Relaxed surfaces of Ga9Sb13 (Amm2)

Miller indices refer to the conventional cell with roughly a = 4.3 Å, b = 50.4 Å, c = 6.1 Å. A slab's termination, or an adsorbate's site, needn't be the most stable one. Unless it was free, the lattice is the bulk crystal's, which may come from another functional.

A (010) slab (Ga9Sb13), relaxed in r2SCAN+rVV10:
22
Lattice="4.2994 0 0 0 6.0396 0 0 0 36.584" pbc="T T F"
Sb 0 1.267 7.186
Sb 2.15 3.179 7.16
Ga 0 0.063 9.538
Sb 2.15 4.538 9.661
Sb 0 1.477 11.772
Ga 2.15 2.99 11.802
Ga 0 6.021 13.946
Sb 2.15 4.505 13.958
Sb 0 1.483 16.119
Ga 2.15 3.001 16.125
Sb 2.15 4.504 18.292
Ga 0 6.023 18.292
Sb 0 1.483 20.465
Ga 2.15 3.001 20.459
Sb 2.15 4.505 22.626
Ga 0 6.021 22.638
Sb 0 1.477 24.812
Ga 2.15 2.99 24.782
Sb 2.15 4.538 26.923
Ga 0 0.063 27.046
Sb 0 1.267 29.398
Sb 2.15 3.179 29.424
